Relaxed crystal structures

In3O4F (P-3), relaxed in optB86b-vdW:
{"group": "P-3", "cell": {"a": 5.556, "c": 23.775}, "sites": [["In", "2d", "1/3", "2/3", 0.0151], ["In", "2d", "1/3", "2/3", 0.189], ["In", "2d", "1/3", "2/3", 0.3222], ["In", "2d", "1/3", "2/3", 0.883], ["In", "2d", "1/3", "2/3", 0.7106], ["In", "2d", "1/3", "2/3", 0.5803], ["In", "2c", 0, 0, 0.087], ["In", "2c", 0, 0, 0.2193], ["In", "2c", 0, 0, 0.3942], ["O", "6g", 0.3707, 0.3333, 0.051], ["O", "6g", 0.2961, 0.0004, 0.1531], ["O", "6g", 0.0389, 0.6673, 0.255], ["O", "6g", 0.9608, 0.3282, 0.3561], ["F", "6g", 0.6969, 0.0019, 0.4516]]}

In(HF)(HF2)F2 (P-1), relaxed in optB86b-vdW:
{"group": "P-1", "cell": {"a": 4.988, "b": 7.961, "c": 5.529, "alpha": 70.15, "beta": 76.18, "gamma": 94.13}, "sites": [["In", "1a", 0, 0, 0], ["In", "1c", 0, 0.5, 0], ["F", "2i", 0.2212, 0.9943, 0.2809], ["F", "2i", 0.62, 0.8689, 0.297], ["F", "2i", 0.152, 0.3855, 0.3364], ["F", "2i", 0.6168, 0.4976, 0.2499], ["F", "2i", 0.8658, 0.2414, 0.0112], ["H", "2i", 0.421, 0.9309, 0.2878], ["H", "2i", 0.3773, 0.4331, 0.3014]]}

In5O5(OH)Cl4 (Cmc21), relaxed in optB86b-vdW:
{"group": "Cmc2_1", "cell": {"a": 3.502, "b": 78.11, "c": 4.134}, "sites": [["In", "4a", 0, 0.5283, 0.2555], ["In", "4a", 0, 0.054, 0.7549], ["In", "4a", 0, 0.6325, 0.25], ["In", "4a", 0, 0.1583, 0.75], ["In", "4a", 0, 0.7371, 0.2485], ["O", "4a", 0, 0.0107, 0.2449], ["O", "4a", 0, 0.5357, 0.7558], ["O", "4a", 0, 0.0466, 0.2548], ["O", "4a", 0, 0.6405, 0.75], ["O", "4a", 0, 0.1503, 0.2499], ["O", "4a", 0, 0.7451, 0.7485], ["Cl", "4a", 0, 0.5773, 0.7538], ["Cl", "4a", 0, 0.1091, 0.2509], ["Cl", "4a", 0, 0.6817, 0.7494], ["Cl", "4a", 0, 0.2137, 0.2486], ["H", "4a", 0, 0.0026, 0.4354]]}

TlIn4O5(OH)Cl4 (Cmc21), relaxed in optB86b-vdW:
{"group": "Cmc2_1", "cell": {"a": 3.523, "b": 78.447, "c": 4.156}, "sites": [["In", "4a", 0, 0.5281, 0.2548], ["In", "4a", 0, 0.0535, 0.7543], ["In", "4a", 0, 0.6312, 0.2555], ["In", "4a", 0, 0.1566, 0.7555], ["Tl", "4a", 0, 0.7354, 0.2565], ["O", "4a", 0, 0.0107, 0.2445], ["O", "4a", 0, 0.5353, 0.7551], ["O", "4a", 0, 0.0462, 0.2541], ["O", "4a", 0, 0.639, 0.7555], ["O", "4a", 0, 0.1487, 0.2555], ["O", "4a", 0, 0.7449, 0.7565], ["Cl", "4a", 0, 0.5766, 0.754], ["Cl", "4a", 0, 0.108, 0.2552], ["Cl", "4a", 0, 0.6798, 0.7559], ["Cl", "4a", 0, 0.211, 0.2563], ["H", "4a", 0, 0.0026, 0.4341]]}

InOF (Pmmn), relaxed in optB86b-vdW:
{"group": "Pmmn", "origin": 2, "cell": {"a": 4.089, "b": 3.409, "c": 5.688}, "sites": [["In", "2b", 0.25, 0.75, 0.1817], ["O", "2a", 0.25, 0.25, 0.9245], ["F", "2a", 0.25, 0.25, 0.4154]]}

In5O5(OH)Cl4 (P21/m), relaxed in optB86b-vdW:
{"group": "P2_1/m", "cell": {"a": 4.126, "b": 3.507, "c": 39.265, "beta": 90.46}, "sites": [["In", "2e", 0.2277, 0.25, 0.1629], ["In", "2e", 0.2409, 0.25, 0.3703], ["In", "2e", 0.2481, 0.25, 0.9743], ["In", "2e", 0.2552, 0.25, 0.5783], ["In", "2e", 0.2691, 0.25, 0.7859], ["O", "2e", 0.7298, 0.25, 0.1776], ["O", "2e", 0.7422, 0.25, 0.3863], ["O", "2e", 0.7492, 0.25, 0.9903], ["O", "2e", 0.7564, 0.25, 0.5943], ["O", "2e", 0.7705, 0.25, 0.8007], ["O", "2e", 0.7808, 0.25, 0.8719], ["H", "2e", 0.5962, 0.25, 0.8872], ["Cl", "2e", 0.7332, 0.25, 0.2604], ["Cl", "2e", 0.7479, 0.25, 0.4682], ["Cl", "2e", 0.7621, 0.25, 0.6762], ["Cl", "2e", 0.7628, 0.25, 0.0722]]}

ScIn4O5(OH)Cl4 (P21/m), relaxed in optB86b-vdW:
{"group": "P2_1/m", "cell": {"a": 4.091, "b": 3.486, "c": 39.48, "beta": 90.36}, "sites": [["Sc", "2e", 0.2345, 0.25, 0.1638], ["In", "2e", 0.2427, 0.25, 0.3699], ["In", "2e", 0.2484, 0.25, 0.9741], ["In", "2e", 0.2542, 0.25, 0.5784], ["In", "2e", 0.2639, 0.25, 0.7867], ["O", "2e", 0.7353, 0.25, 0.1771], ["O", "2e", 0.7437, 0.25, 0.3861], ["O", "2e", 0.7494, 0.25, 0.9902], ["O", "2e", 0.7552, 0.25, 0.5946], ["O", "2e", 0.7652, 0.25, 0.8025], ["O", "2e", 0.7627, 0.25, 0.8689], ["H", "2e", 0.6971, 0.25, 0.8924], ["Cl", "2e", 0.7376, 0.25, 0.2596], ["Cl", "2e", 0.7484, 0.25, 0.468], ["Cl", "2e", 0.7596, 0.25, 0.6765], ["Cl", "2e", 0.7571, 0.25, 0.0724]]}

AuInO2F2 (P2/m), relaxed in optB86b-vdW:
{"group": "P2/m", "cell": {"a": 5.327, "b": 3.192, "c": 6.374, "beta": 125.23}, "sites": [["Au", "1a", 0, 0, 0], ["In", "1f", 0, 0.5, 0.5], ["O", "2n", 0.1299, 0.5, 0.2404], ["F", "2m", 0.3112, 0, 0.7032]]}

In5O5(OH)Cl4 (P21/m), relaxed in optB86b-vdW:
{"group": "P2_1/m", "cell": {"a": 4.126, "b": 3.503, "c": 40.342, "beta": 90.35}, "sites": [["In", "2e", 0.2347, 0.25, 0.172], ["In", "2e", 0.2424, 0.25, 0.3739], ["In", "2e", 0.2488, 0.75, 0.975], ["In", "2e", 0.2547, 0.25, 0.5761], ["In", "2e", 0.2631, 0.25, 0.7781], ["O", "2e", 0.7363, 0.25, 0.1864], ["O", "2e", 0.7433, 0.25, 0.3894], ["O", "2e", 0.7493, 0.75, 0.9905], ["O", "2e", 0.7556, 0.25, 0.5916], ["O", "2e", 0.7642, 0.25, 0.7926], ["O", "2e", 0.7766, 0.25, 0.8618], ["H", "2e", 0.6019, 0.25, 0.878], ["Cl", "2e", 0.7381, 0.25, 0.267], ["Cl", "2e", 0.748, 0.25, 0.4692], ["Cl", "2e", 0.7597, 0.25, 0.6714], ["Cl", "2e", 0.7686, 0.75, 0.0704]]}

In5O5(OH)Cl4 (P21/m), relaxed in r2SCAN+rVV10:
{"group": "P2_1/m", "cell": {"a": 4.096, "b": 3.488, "c": 39.001, "beta": 90.44}, "sites": [["In", "2e", 0.2278, 0.25, 0.1616], ["In", "2e", 0.2409, 0.25, 0.3699], ["In", "2e", 0.2482, 0.25, 0.9745], ["In", "2e", 0.2553, 0.25, 0.579], ["In", "2e", 0.2692, 0.25, 0.7873], ["O", "2e", 0.7298, 0.25, 0.1761], ["O", "2e", 0.7421, 0.25, 0.3857], ["O", "2e", 0.7493, 0.25, 0.9902], ["O", "2e", 0.7565, 0.25, 0.5948], ["O", "2e", 0.7706, 0.25, 0.802], ["O", "2e", 0.7778, 0.25, 0.8729], ["H", "2e", 0.5981, 0.25, 0.8887], ["Cl", "2e", 0.733, 0.25, 0.2589], ["Cl", "2e", 0.748, 0.25, 0.4675], ["Cl", "2e", 0.7625, 0.25, 0.6766], ["Cl", "2e", 0.7598, 0.25, 0.0721]]}

In5O5(OH)Cl4 (P21/m), relaxed in optB86b-vdW:
{"group": "P2_1/m", "cell": {"a": 4.131, "b": 3.537, "c": 37.982, "beta": 92.85}, "sites": [["In", "2e", 0.0533, 0.25, 0.0448], ["In", "2e", 0.5733, 0.75, 0.0986], ["In", "2e", 0.1419, 0.25, 0.2597], ["In", "2e", 0.666, 0.75, 0.3125], ["In", "2e", 0.2379, 0.25, 0.4736], ["O", "2e", 0.2193, 0.75, 0.0099], ["O", "2e", 0.5622, 0.25, 0.0627], ["O", "2e", 0.0638, 0.75, 0.0814], ["O", "2e", 0.6494, 0.25, 0.2762], ["O", "2e", 0.1585, 0.75, 0.296], ["O", "2e", 0.7455, 0.25, 0.4901], ["H", "2e", 0.4559, 0.75, 1.012], ["Cl", "2e", 0.5891, 0.25, 0.1466], ["Cl", "2e", 0.12, 0.75, 0.2118], ["Cl", "2e", 0.6879, 0.25, 0.3604], ["Cl", "2e", 0.2164, 0.75, 0.4257]]}

In5O5(OH)Cl4 (P21/m), relaxed in optB86b-vdW:
{"group": "P2_1/m", "cell": {"a": 4.124, "b": 17.553, "c": 7.964, "beta": 90.24}, "sites": [["In", "4f", 0.2513, 0.153, 0.1239], ["In", "4f", 0.2511, 0.9504, 0.1258], ["In", "2e", 0.2513, 0.75, 0.1321], ["O", "2e", 0.249, 0.25, 0.9398], ["O", "4f", 0.2496, 0.0502, 0.9505], ["O", "4f", 0.2493, 0.8493, 0.9564], ["O", "2e", 0.2281, 0.25, 0.2893], ["H", "2e", 0.3486, 0.25, 0.395], ["Cl", "4f", 0.2512, 0.0526, 0.3517], ["Cl", "4f", 0.2528, 0.8502, 0.3613]]}
